Relaxed surfaces of Nb5TcNi2B6 (Cm)

Miller indices refer to the conventional cell with roughly a = 8.6 Å, b = 3.2 Å, c = 10.9 Å, beta = 90.2°. A slab's termination, or an adsorbate's site, needn't be the most stable one. Unless it was free, the lattice is the bulk crystal's, which may come from another functional.

A (001) slab (6 B, 5 Nb, 2 Ni and 1 Tc atoms), relaxed in PBEsol with the first 7 atoms held:
14
Lattice="3.2225 0 0 -1.6112 4.2979 0 0 0 24.5155" pbc="T T F"
B 1.611 0.737 10.583
Nb 0 2.485 10.607
Ni 0 0.006 11.723
B 0 3.541 12.83
Tc 1.611 1.846 12.851
Nb 0 0.019 14.377
B 0 2.539 14.387
B 1.611 0.824 7.539
Nb 0 2.448 7.47
B 1.611 1.788 9.039
Nb 1.611 4.269 8.954
Nb 1.611 1.79 15.962
B 0 3.546 15.953
Ni 1.611 4.213 17.017

A (310) slab (30 B, 25 Nb, 10 Ni and 5 Tc atoms), relaxed in PBEsol with the first 19 atoms held:
70
Lattice="6.4681 0 0 -0.0007 10.8847 0 0 0 24.3756" pbc="T T F"
Tc 2.43 9.318 10.36
B 4.766 1.553 10.562
B 4.76 9.297 10.556
B 5.762 3.88 11.682
B 5.753 7.05 11.673
Nb 1.66 3.857 11.918
Nb 1.65 7.074 11.908
B 1.687 10.854 11.949
Ni 4.062 2.707 12.195
Nb 4.055 5.451 12.187
Ni 4.063 8.19 12.196
Nb 4.072 10.843 12.206
B 6.437 5.467 12.441
Nb 6.462 1.557 12.469
Tc 0.022 9.318 12.501
B 2.358 1.553 12.703
B 2.352 9.297 12.697
B 3.354 3.88 13.824
B 3.345 7.049 13.814
B 4.184 3.818 7.536
B 4.196 7.209 7.565
Nb 0.025 3.823 7.665
Nb 0.017 7.099 7.683
B 6.463 10.817 7.816
Ni 2.414 2.724 7.934
Nb 2.429 5.432 7.935
B 4.815 5.479 7.985
Ni 2.426 8.134 7.962
Nb 2.398 10.774 8.033
Nb 4.812 1.534 8.163
B 0.705 1.486 8.263
B 0.671 9.303 8.287
Tc 4.842 9.29 8.335
B 1.705 3.891 9.541
B 1.698 7.027 9.528
Nb 4.077 3.879 9.802
Nb 4.061 7.03 9.824
B 4.094 10.861 9.817
Ni 0.018 2.695 10.001
Nb 6.451 5.44 10.009
Ni 0.041 8.165 10.042
Nb 0.012 10.839 10.125
Nb 2.399 1.561 10.298
B 2.363 5.461 10.292
Nb 5.715 3.861 14.099
Nb 5.708 7.062 14.072
B 5.742 10.861 14.074
Nb 1.647 5.444 14.291
Ni 1.656 8.161 14.3
Ni 1.634 2.723 14.377
Nb 1.679 10.846 14.365
Nb 4.036 1.551 14.58
B 4.024 5.468 14.601
Tc 4.085 9.346 14.564
B 6.411 1.537 14.837
B 6.402 9.311 14.796
B 0.92 3.931 16.095
B 0.931 7.047 16.121
Nb 3.292 3.877 16.23
Nb 3.286 7.071 16.192
Ni 5.69 8.233 16.41
Nb 5.682 10.838 16.434
Ni 5.682 2.675 16.461
Nb 5.727 5.464 16.458
Tc 1.731 9.33 16.48
B 3.307 0.017 16.557
B 1.619 5.481 16.582
Nb 1.616 1.592 16.696
B 3.906 9.292 16.796
B 3.928 1.623 16.881

A (100) slab (18 B, 15 Nb, 6 Ni and 3 Tc atoms), relaxed in PBEsol with the first 14 atoms held:
42
Lattice="3.2225 0 0 0 10.8847 0 0 0 26.6727" pbc="T T F"
B 1.611 1.588 11.688
B 1.611 9.332 11.696
Nb 0 5.434 12.439
Ni 0 8.177 12.448
Nb 0 0.041 12.464
Ni 0 2.695 12.451
B 1.611 3.835 13.182
B 1.611 7.004 13.196
B 1.611 5.417 14.21
Nb 1.611 9.328 14.248
Tc 1.611 1.567 14.291
Nb 0 3.811 14.93
Nb 0 7.028 14.943
B 0 0.031 14.985
B 0 9.287 7.662
B 0 1.631 7.791
Nb 1.611 0.037 8.111
Ni 1.611 8.192 8.09
Ni 1.611 2.72 8.194
Nb 1.611 5.438 8.179
B 0 3.877 8.877
B 0 6.976 8.886
B 0 5.421 9.886
Tc 0 1.555 10.031
Nb 0 9.315 9.967
Nb 1.611 3.824 10.621
Nb 1.611 7.022 10.623
B 1.611 0.031 10.656
B 0 1.583 15.985
B 0 9.305 16.019
Nb 1.611 0.022 16.713
Ni 1.611 2.703 16.736
Nb 1.611 5.438 16.739
Ni 1.611 8.196 16.83
B 0 3.861 17.479
B 0 7.016 17.546
Tc 0 1.556 18.487
B 0 5.401 18.475
Nb 0 9.401 18.635
B 1.611 0.196 19.039
Nb 1.611 3.747 19.143
Nb 1.611 6.976 19.226

A (20-1) slab (18 B, 15 Nb, 6 Ni and 3 Tc atoms), relaxed in PBEsol with the first 14 atoms held:
42
Lattice="3.2225 0 0 1.6112 11.7021 0 0 0 25.8988" pbc="T T F"
Nb 1.611 7.198 11.388
Ni 3.222 2.505 11.476
Nb 3.222 9.592 11.585
Nb 3.222 5.056 12.47
B 1.611 3.296 12.575
Tc 1.611 0.779 12.773
B 1.611 10.798 12.854
B 1.611 8.955 13.211
Ni 3.222 7.605 13.487
B 1.611 6.239 13.751
B 1.611 4.391 14.112
Nb 3.222 2.632 14.191
B 3.222 0.177 14.357
Nb 3.222 10.155 14.511
Nb 3.222 8.908 7.448
Ni 1.611 4.017 7.66
Nb 1.611 11.122 7.653
Nb 1.611 6.683 8.432
B 3.222 4.882 8.561
Tc 3.222 2.351 8.848
B 1.611 0.693 8.873
B 3.222 10.557 9.239
Ni 1.611 9.184 9.491
B 3.222 7.831 9.741
B 3.222 5.999 10.061
Nb 1.611 4.202 10.207
B 1.611 1.758 10.338
Nb 3.222 0.028 10.531
Nb 3.222 5.643 15.408
Ni 1.611 0.921 15.47
Nb 1.611 8.005 15.594
Nb 1.611 3.452 16.539
B 3.222 1.629 16.556
Tc 1.611 10.916 16.728
B 3.222 9.194 16.785
B 3.222 7.382 17.272
Ni 1.611 5.992 17.52
B 3.222 4.627 17.598
B 3.222 2.716 18.008
Nb 1.611 1.073 18.15
B 3.222 10.341 18.134
Nb 1.611 8.727 18.387

A (201) slab (18 B, 15 Nb, 6 Ni and 3 Tc atoms), relaxed in PBEsol with the first 14 atoms held:
42
Lattice="3.2225 0 0 -1.6112 11.7029 0 0 0 25.8636" pbc="T T F"
Nb 1.611 2.878 11.387
Ni 0 7.607 11.473
Tc 0 0.556 11.618
Nb 0 5.051 12.472
B 1.611 6.791 12.599
Nb 1.611 9.338 12.725
B 0 11.085 12.827
B 1.611 1.198 13.186
Ni 0 2.509 13.489
B 1.611 3.838 13.751
B 1.611 5.687 14.126
Nb 0 7.454 14.216
B 0 9.983 14.347
Nb 0 0.045 14.476
Nb 0 1.152 7.498
Ni 1.611 5.919 7.572
Tc 0 10.811 7.828
Nb 1.611 3.43 8.441
B 0 5.214 8.614
Nb 0 7.773 8.693
B 1.611 9.52 8.861
B 1.611 11.326 9.305
Ni 1.611 0.969 9.541
B 0 2.257 9.748
B 0 4.084 10.083
Nb 1.611 5.875 10.23
B 1.611 8.38 10.307
Nb 0 10.154 10.528
Nb 0 4.44 15.392
Ni 1.611 9.191 15.469
Tc 1.611 2.151 15.646
Nb 1.611 6.665 16.528
B 0 8.448 16.563
Nb 0 10.913 16.707
B 0 0.971 16.765
B 0 2.774 17.22
Ni 1.611 4.133 17.463
B 0 5.493 17.594
B 0 7.37 18.007
Nb 1.611 9.024 18.179
B 1.611 11.599 18.186
Nb 1.611 1.504 18.374

A (710) slab (54 B, 45 Nb, 18 Ni and 9 Tc atoms), relaxed in PBEsol with the first 42 atoms held:
126
Lattice="10.8847 0 0 0.0004 12.0698 0 0 0 24.2213" pbc="T T F"
B 1.553 10.831 10.84
B 9.298 10.834 10.832
Nb 1.557 3.9 10.93
B 5.468 3.913 10.895
Nb 3.857 2.147 11.006
B 10.854 2.132 11.044
Nb 7.074 2.151 10.993
Tc 9.318 3.884 10.97
Ni 2.708 9.058 10.969
Nb 5.452 9.061 10.96
Ni 8.19 9.057 10.972
Nb 10.844 9.052 10.984
B 3.881 7.286 11.094
B 7.05 7.29 11.081
B 1.553 1.772 11.988
B 9.297 1.775 11.98
B 5.468 6.924 12.042
Ni 2.708 -0.001 12.117
Nb 5.451 0.002 12.108
Nb 7.074 5.163 12.14
Nb 1.557 6.911 12.077
Tc 9.318 6.896 12.118
Ni 8.19 12.068 12.119
Nb 10.844 12.063 12.132
B 10.854 5.143 12.192
Nb 3.857 5.158 12.153
B 3.881 10.297 12.241
B 7.05 10.302 12.229
B 1.553 4.784 13.135
B 9.297 4.787 13.127
Nb 1.557 9.922 13.225
B 5.468 9.936 13.19
Ni 2.708 3.01 13.264
Nb 5.451 3.014 13.255
Ni 8.19 3.009 13.267
Nb 10.844 3.005 13.279
Nb 3.857 8.169 13.301
Nb 7.074 8.174 13.288
B 10.854 8.154 13.339
Tc 9.318 9.907 13.265
B 3.88 1.238 13.389
B 7.05 1.243 13.376
Nb 5.461 0.003 7.572
Ni 2.768 0.093 7.593
Nb 10.778 0.085 7.637
B 1.499 1.631 7.622
Nb 3.855 5.208 7.617
Nb 7.095 5.267 7.618
Nb 1.471 6.931 7.559
Ni 8.127 12.03 7.648
B 5.436 6.765 7.678
B 9.206 1.634 7.775
B 10.847 5.261 7.777
Tc 9.326 6.858 7.757
B 3.845 10.348 7.792
B 7.161 10.292 7.827
B 1.54 4.833 8.424
B 5.484 9.944 8.414
B 9.32 4.812 8.487
Ni 2.697 2.986 8.582
Nb 3.886 8.185 8.646
Nb 7.037 8.155 8.65
Nb 1.584 9.977 8.589
Nb 10.844 3.028 8.651
Nb 5.45 3.076 8.675
Ni 8.181 3.087 8.674
Tc 9.279 9.954 8.718
B 3.93 1.265 8.84
B 7.09 1.285 8.783
B 10.848 8.208 8.77
B 5.483 0.927 9.731
B 1.548 7.83 9.668
B 9.292 7.83 9.687
Nb 1.577 0.869 9.809
Ni 2.707 6.047 9.799
Tc 9.318 0.872 9.872
B 3.862 4.262 9.927
B 7.028 4.284 9.934
Nb 5.435 6.019 9.855
Ni 8.151 6.024 9.861
Nb 10.852 6.064 9.938
Nb 3.907 11.21 9.899
Nb 7.038 11.225 9.903
B 10.852 11.195 9.881
Tc 9.358 0.836 14.339
Nb 1.526 0.862 14.322
Nb 5.447 6.007 14.339
B 1.558 7.795 14.294
B 9.292 7.803 14.265
B 5.459 0.872 14.37
Ni 2.714 6.032 14.431
Ni 8.166 6.013 14.361
Nb 10.85 6.046 14.372
Nb 3.842 11.196 14.424
Nb 7.072 11.195 14.398
B 7.027 4.247 14.529
B 10.867 11.145 14.466
B 3.883 4.256 14.553
B 9.318 10.815 15.334
B 5.476 3.904 15.442
B 1.534 10.787 15.395
Tc 9.359 3.809 15.498
Nb 3.849 2.106 15.647
Nb 7.077 2.099 15.603
Nb 1.55 3.897 15.56
Ni 2.712 9.02 15.642
Nb 5.444 9.023 15.643
Nb 10.841 8.97 15.55
Ni 8.175 9.067 15.612
B 3.898 7.219 15.828
B 7.04 7.256 15.784
B 0.003 2.183 15.862
B 1.602 1.746 16.446
B 9.28 1.804 16.378
Tc 9.317 6.738 16.433
B 5.489 6.786 16.486
Nb 10.858 0.03 16.601
Nb 7.122 5.156 16.629
B 10.731 5.22 16.555
Nb 1.542 6.806 16.594
B 3.858 10.415 16.607
B 7.016 10.436 16.601
Ni 2.649 12.012 16.637
Ni 8.229 12.037 16.573
Nb 3.935 5.115 16.685
Nb 5.442 11.963 16.688

A (203) slab (24 B, 20 Nb, 8 Ni and 4 Tc atoms), relaxed in PBEsol with the first 22 atoms held:
56
Lattice="3.2225 0 0 -1.6112 16.8746 0 0 0 26.2633" pbc="T T F"
Nb 1.611 1.072 10.949
B 1.611 12.266 11.1
Nb 0 6.443 11.272
Ni 1.611 8.562 11.556
Nb 0 10.679 11.838
B 1.611 4.844 12.03
Nb 0 13.631 12.239
Tc 1.611 16.011 12.252
B 1.611 3.037 12.575
B 0 8.376 12.935
Ni 0 1.743 12.975
B 1.611 12.016 12.961
B 1.611 0.445 13.329
Nb 1.611 6.784 13.646
Nb 0 4.357 13.721
B 0 15.551 13.873
Nb 1.611 9.727 14.044
Ni 0 11.846 14.329
Nb 1.611 13.963 14.61
B 0 8.128 14.802
Nb 0 0.041 15.011
Tc 1.611 2.421 15.024
B 0 1.745 7.599
Nb 1.611 0.181 8.106
Nb 1.611 14.555 8.294
Nb 1.611 3.093 8.464
B 0 8.946 8.556
Ni 0 5.251 8.855
Nb 1.611 7.416 9.038
B 0 1.514 9.321
Nb 1.611 10.366 9.414
Tc 0 12.845 9.56
B 1.611 16.601 9.808
B 1.611 5.084 10.101
Ni 0 15.37 10.209
B 0 8.756 10.271
B 1.611 14.082 10.605
Nb 0 3.479 10.869
B 0 6.313 15.353
Ni 1.611 4.997 15.725
B 1.611 11.707 15.667
B 0 15.29 15.782
B 0 3.73 16.105
Nb 1.611 7.644 16.447
Nb 0 10.093 16.479
B 0 1.957 16.566
Nb 0 12.994 16.863
Ni 1.611 15.148 17.031
Nb 1.611 0.4 17.413
B 1.611 11.392 17.433
Tc 0 5.719 17.705
Nb 1.611 3.292 17.784
B 1.611 9.53 17.955
B 0 1.717 18.294
Ni 0 8.218 18.438
B 1.611 6.78 18.585

A (101) slab (24 B, 20 Nb, 8 Ni and 4 Tc atoms), relaxed in PBEsol with the first 22 atoms held:
56
Lattice="3.2225 0 0 0 13.8702 0 0 0 27.6898" pbc="T T F"
B 0 9.523 11.549
Tc 0 13.58 11.653
Nb 0 7.064 12.153
B 1.611 5.346 12.576
B 1.611 3.467 12.749
Ni 0 2.119 12.882
Ni 1.611 9.083 12.855
B 1.611 0.777 12.969
B 1.611 12.804 13.149
Nb 0 11.102 13.554
Nb 0 4.53 14.136
B 0 8.626 14.168
Nb 0 0.044 14.537
Nb 1.611 6.924 14.548
B 1.611 12.187 14.922
Tc 1.611 2.374 15.025
Nb 1.611 9.728 15.525
B 0 8.01 15.948
B 0 6.13 16.122
Ni 0 11.747 16.228
B 0 3.44 16.342
Ni 1.611 4.782 16.255
Nb 0 12.935 7.491
B 0 3.176 7.592
Nb 1.611 1.553 7.791
Nb 0 8.636 7.842
B 1.611 7.058 8.338
Tc 1.611 10.957 8.391
Nb 1.611 4.382 8.658
B 0 2.629 9.241
B 0 0.769 9.376
Ni 0 6.437 9.412
Ni 1.611 13.344 9.525
B 0 12.016 9.665
B 0 10.134 9.801
Nb 1.611 8.453 10.215
Nb 1.611 1.872 10.752
B 1.611 5.972 10.761
Nb 0 4.262 11.13
Nb 1.611 11.253 11.2
B 0 1.577 16.508
Nb 1.611 13.756 16.953
Nb 1.611 7.193 17.491
B 1.611 11.335 17.517
Nb 1.611 2.678 17.871
Nb 0 9.601 17.982
B 0 0.973 18.357
Tc 0 4.986 18.454
Nb 0 12.36 18.957
B 1.611 10.677 19.184
B 1.611 8.759 19.336
B 1.611 5.985 19.51
Ni 0 7.406 19.533
Ni 1.611 0.619 19.572
B 1.611 4.185 19.745
Nb 0 2.612 20.222

A (20-3) slab (24 B, 20 Nb, 8 Ni and 4 Tc atoms), relaxed in PBEsol with the first 22 atoms held:
56
Lattice="3.2225 0 0 1.6112 16.873 0 0 0 25.6305" pbc="T T F"
B 3.222 12.215 10.823
Ni 1.611 1.988 10.895
B 1.611 8.624 10.914
B 3.222 3.308 11.292
Nb 1.611 13.815 11.565
Nb 3.222 16.213 11.626
B 3.222 5.1 11.851
Nb 1.611 10.865 11.931
Ni 3.222 8.755 12.252
Tc 1.611 6.621 12.577
B 3.222 12.45 12.695
Nb 3.222 1.355 12.935
Nb 1.611 3.749 13.006
B 3.222 14.25 13.254
B 1.611 8.931 13.596
B 3.222 5.34 13.687
Ni 1.611 15.577 13.667
B 1.611 0.024 14.065
Nb 3.222 10.531 14.337
Nb 1.611 12.929 14.399
B 1.611 1.816 14.623
Nb 3.222 7.581 14.704
Nb 3.222 7.97 7.462
Nb 1.611 10.268 7.547
B 1.611 4.001 7.957
Ni 3.222 5.264 8.092
B 1.611 15.513 8.272
B 3.222 11.615 8.389
B 1.611 6.621 8.522
Nb 1.611 0.178 8.77
Nb 3.222 2.663 8.829
B 1.611 8.385 9.072
Nb 3.222 14.131 9.091
Ni 1.611 12.022 9.518
Tc 3.222 9.878 9.81
B 1.611 15.75 9.993
Nb 1.611 4.677 10.171
Nb 3.222 7.037 10.241
B 3.222 0.668 10.473
Ni 1.611 5.47 15.008
Tc 3.222 3.33 15.313
B 1.611 9.17 15.488
Nb 3.222 0.493 15.755
Nb 3.222 14.958 15.795
B 1.611 10.977 16.028
B 3.222 5.635 16.275
B 1.611 2.074 16.535
Ni 3.222 12.33 16.456
B 1.611 13.679 16.679
Nb 1.611 7.221 17.118
Nb 3.222 9.694 17.099
B 1.611 15.492 17.338
Nb 1.611 4.324 17.483
Ni 3.222 2.173 17.734
Tc 1.611 0.021 17.841
B 3.222 5.832 18

A (11-2) slab (48 B, 40 Nb, 16 Ni and 8 Tc atoms), relaxed in PBEsol with the first 40 atoms held:
112
Lattice="9.18 0 0 2.3266 12.4455 0 0 0 25.3544" pbc="T T F"
B 4.452 5.267 11.028
B 9.042 5.267 11.028
Nb 3.395 1.447 11.331
Nb 7.985 1.447 11.331
Nb 1.137 3.29 11.353
Nb 5.727 3.29 11.353
Nb 4.571 9.552 11.385
Nb 9.161 9.552 11.385
Tc 2.295 11.307 11.366
Tc 6.885 11.307 11.366
B 5.856 7.557 11.696
B 10.446 7.557 11.696
B 1.006 1.034 12.126
B 5.596 1.034 12.126
B 2.211 9.114 12.154
B 6.801 9.114 12.154
Nb 3.467 7.12 12.477
Nb 8.057 7.12 12.477
Ni 1.128 5.688 12.686
Ni 5.718 5.688 12.686
Ni 4.584 11.875 12.668
Ni 9.174 11.875 12.668
Nb 3.381 4.258 12.895
Nb 7.971 4.258 12.895
B 4.633 2.243 13.209
B 9.223 2.243 13.209
B 5.864 10.305 13.216
B 10.454 10.305 13.216
B 0.994 3.804 13.667
B 5.584 3.804 13.667
Nb 2.268 1.827 13.992
Nb 6.858 1.827 13.992
Nb 5.702 8.089 14.024
Nb 10.293 8.089 14.024
Tc 3.426 9.844 14.005
Tc 8.016 9.844 14.005
Nb 6.852 12.429 13.97
Nb 11.443 12.429 13.97
B 2.397 6.094 14.335
B 6.987 6.094 14.335
Ni 8.08 8.483 7.619
Ni 9.368 1.761 7.73
Nb 5.676 7.228 7.718
Nb 10.263 7.166 7.705
B 1.77 0.696 7.98
B 2.287 5.206 8.041
B 6.808 5.219 8.008
B 5.885 0.667 8.212
B 7.86 6.59 8.218
B 3.231 6.666 8.372
Nb 2.295 2.935 8.698
Nb 6.829 2.914 8.685
Nb 9.171 4.72 8.692
Nb 4.591 4.779 8.721
Nb 8.017 10.958 8.774
Nb 3.448 11.059 8.789
Tc 3.559 0.302 8.917
Tc 7.902 0.275 8.937
B 9.424 9.056 8.996
B 4.735 9.048 9.1
B 4.472 2.508 9.419
B 9.036 2.514 9.507
B 5.657 10.579 9.478
B 10.266 10.574 9.454
Nb 2.399 8.558 9.747
Nb 6.927 8.56 9.816
Ni 1.137 0.892 10.032
Ni 4.555 7.145 10.023
Ni 9.168 7.155 9.992
Ni 5.714 0.937 10.139
Nb 2.23 5.718 10.296
Nb 6.829 5.734 10.275
B 3.497 3.71 10.569
B 8.074 3.708 10.556
B 9.276 11.732 10.619
B 4.753 11.751 10.579
B 7.981 7.625 14.713
B 3.353 7.632 14.767
B 4.45 12.027 14.773
B 9.065 12.046 14.792
Nb 4.616 5.639 15.047
Nb 9.197 5.621 15.066
Ni 5.7 10.439 15.183
Ni 10.314 10.425 15.243
Ni 2.288 4.229 15.346
Ni 6.86 4.213 15.377
Nb 4.44 2.819 15.633
Nb 9.096 2.802 15.566
B 2.442 8.845 15.793
B 1.182 0.739 15.875
B 5.765 0.753 15.881
B 2.111 2.302 16.272
B 6.593 2.274 16.387
Tc 4.594 8.377 16.518
Tc 8.999 8.417 16.471
Nb 7.951 10.925 16.541
Nb 3.335 0.322 16.634
Nb 2.261 6.646 16.639
Nb 6.863 6.674 16.612
B 6.709 9.004 16.636
Nb 3.424 10.909 16.578
Nb 7.956 0.365 16.691
B 3.62 4.764 16.996
B 8.161 4.829 17.193
B 5.668 10.314 17.173
B 9.189 6.235 17.297
B 4.573 6.256 17.267
B 10.12 10.534 17.259
Nb 1.182 4.185 17.621
Ni 7.938 2.911 17.734
Nb 5.775 4.234 17.66
Ni 2.103 9.037 17.703

A (10-1) slab (24 B, 20 Nb, 8 Ni and 4 Tc atoms), relaxed in PBEsol with the first 23 atoms held:
56
Lattice="3.2225 0 0 0 13.8689 0 0 0 29.0799" pbc="T T F"
Nb 0 8.867 11.631
Nb 0 1.451 12.119
B 1.611 3.157 12.551
B 1.611 5.032 12.738
Ni 0 6.415 12.878
Ni 1.611 13.317 12.856
B 1.611 7.788 13.004
B 1.611 9.656 13.193
Tc 0 11.291 13.6
Nb 0 3.967 14.124
B 0 13.758 14.136
Nb 1.611 1.605 14.543
Nb 0 8.563 14.594
B 1.611 10.257 14.944
Nb 1.611 6.203 15.004
Nb 1.611 12.656 15.492
B 0 0.494 15.924
B 0 2.368 16.111
Ni 0 10.654 16.229
Ni 1.611 3.752 16.251
B 0 5.124 16.377
B 0 6.992 16.566
Tc 1.611 8.627 16.974
B 0 5.305 7.616
Nb 1.611 6.865 7.869
Nb 1.611 11.744 8.467
Nb 1.611 4.151 8.735
B 0 5.846 9.263
B 0 7.701 9.39
Ni 1.611 9.134 9.42
Ni 0 2.025 9.543
B 0 10.535 9.633
B 0 12.327 9.941
Tc 1.611 0.036 10.257
B 1.611 2.514 10.681
Nb 1.611 6.641 10.754
Nb 0 4.259 11.156
Nb 1.611 11.215 11.256
B 0 12.945 11.587
Nb 1.611 1.289 17.522
B 1.611 11.042 17.527
Nb 1.611 5.903 17.948
Nb 0 12.815 17.892
B 0 7.63 18.35
Nb 0 3.509 18.36
Nb 0 10.022 18.925
B 1.611 11.728 19.194
B 1.611 13.526 19.47
Ni 1.611 7.96 19.565
Ni 0 1.043 19.738
B 1.611 2.459 19.773
B 1.611 4.299 19.814
Tc 0 5.924 20.25
Nb 0 12.402 20.679
Nb 0 3.392 21.251
B 1.611 5.02 21.389
